Relaxed structures: ZnTe/MgSe0.4375Te0.5625 on ZnTe(001)

Each layer is strained to the substrate's lattice, and an alloy is one quasirandom cell.

Bulk MgSe0.4375Te0.5625, strained in its (001) plane (16 Mg, 7 Se and 9 Te atoms), relaxed in r2SCAN+rVV10:
32
Lattice="8.6083 0 0 0 8.6083 0 0 0 12.7843" pbc="T T T"
Mg 0.011 4.301 0.571
Mg 0.117 0.003 0.683
Mg 4.296 4.181 0.652
Mg 4.19 0.117 0.798
Se 2.117 0.022 2.323
Te 6.496 0.069 2.334
Te 2.125 4.235 2.326
Te 6.487 4.281 2.324
Mg 2.128 6.542 3.825
Mg 2.064 2.013 3.97
Mg 6.43 6.48 3.991
Mg 6.601 2.18 4.133
Se 0.087 2.148 5.625
Te 4.271 2.146 5.634
Te 0.039 6.454 5.623
Te 4.222 6.463 5.633
Mg 0.119 0.115 7.192
Mg 0.117 4.184 7.221
Mg 4.189 0.002 7.36
Mg 4.142 4.304 7.357
Te 6.513 0.04 8.831
Se 2.1 0.046 8.853
Se 2.085 4.27 8.889
Te 6.482 4.265 8.858
Mg 2.017 6.48 10.264
Mg 2.141 2.143 10.39
Mg 6.596 6.481 10.492
Mg 6.48 2.127 10.613
Se 4.248 2.108 11.928
Te 4.242 6.494 11.932
Se 0.072 2.121 11.959
Se 0.076 6.485 11.967

A superlattice of the two layers (24 Mg, 9 Se, 39 Te and 24 Zn atoms), relaxed in r2SCAN:
96
Lattice="8.6083 0 0 0 8.6083 0 0 0 37.4509" pbc="T T T"
Zn 0.026 4.221 0.717
Zn 4.309 0.014 0.795
Zn 0.003 0.075 0.754
Zn 4.281 4.285 0.775
Te 6.471 4.287 2.247
Te 2.145 0.019 2.291
Te 6.471 0.013 2.285
Te 2.139 4.283 2.288
Zn 2.154 2.15 3.834
Zn 6.457 2.159 3.801
Zn 6.469 6.446 3.775
Zn 2.143 6.456 3.783
Te 4.313 2.154 5.329
Te 8.602 2.153 5.332
Te -0.001 6.453 5.314
Te 4.309 6.452 5.291
Zn -0.001 4.309 6.841
Zn 4.308 4.316 6.835
Zn 4.31 8.595 6.831
Zn 8.606 8.601 6.839
Te 2.155 8.605 8.35
Te 2.155 4.307 8.351
Te 6.456 4.308 8.355
Te 6.456 8.604 8.355
Zn 2.153 2.154 9.867
Zn 6.456 2.153 9.867
Zn 2.153 6.455 9.87
Zn 6.456 6.456 9.873
Te -0.001 2.156 11.391
Te 4.306 2.156 11.389
Te 0 6.455 11.388
Te 4.305 6.455 11.39
Zn 4.303 0.001 12.904
Zn 4.314 4.306 12.915
Zn 8.6 4.309 12.917
Zn 0.004 8.605 12.907
Te 2.155 4.31 14.424
Te 2.155 8.604 14.419
Te 6.455 8.606 14.417
Te 6.455 4.315 14.454
Zn 6.456 2.139 15.942
Zn 2.151 2.153 15.928
Zn 2.16 6.457 15.95
Zn 6.449 6.48 15.973
Te 0.007 2.123 17.454
Te 4.295 2.122 17.457
Te 0.01 6.49 17.47
Te 4.294 6.491 17.501
Mg 4.32 4.285 19.139
Mg 8.592 4.302 19.118
Mg 0.101 0.007 19.23
Mg 4.199 0.026 19.257
Se 2.136 0.027 20.803
Te 6.468 0.035 20.841
Te 2.14 4.275 20.801
Te 6.468 4.276 20.855
Mg 2.146 6.566 22.321
Mg 2.054 2.04 22.419
Mg 6.451 6.464 22.506
Mg 6.568 2.149 22.61
Se 0.074 2.137 24.067
Te 4.244 2.142 24.096
Te 0.061 6.464 24.11
Te 4.233 6.465 24.115
Mg 0.124 0.13 25.664
Mg 0.13 4.168 25.651
Mg 4.18 0.007 25.816
Mg 4.174 4.295 25.804
Se 2.1 0.043 27.3
Te 6.503 0.038 27.276
Se 2.1 4.262 27.303
Te 6.502 4.258 27.29
Mg 2.025 6.459 28.671
Mg 2.138 2.15 28.799
Mg 6.581 6.467 28.92
Mg 6.461 2.129 29.04
Se 0.073 2.126 30.346
Se 4.227 2.121 30.328
Te 4.226 6.487 30.348
Se 0.082 6.482 30.353
Mg 0.049 4.301 31.725
Mg 0.135 0.005 31.828
Mg 4.265 4.174 31.844
Mg 4.163 0.134 31.958
Te 6.495 0.053 33.432
Te 6.499 4.255 33.432
Se 2.104 0.051 33.49
Te 2.112 4.253 33.523
Mg 2.149 6.577 34.986
Mg 2.002 2.028 35.148
Mg 6.455 6.458 35.059
Mg 6.611 2.152 35.217
Te 4.289 2.136 36.705
Te 0.021 6.47 36.735
Te 4.281 6.468 36.732
Se 0.023 2.13 36.787
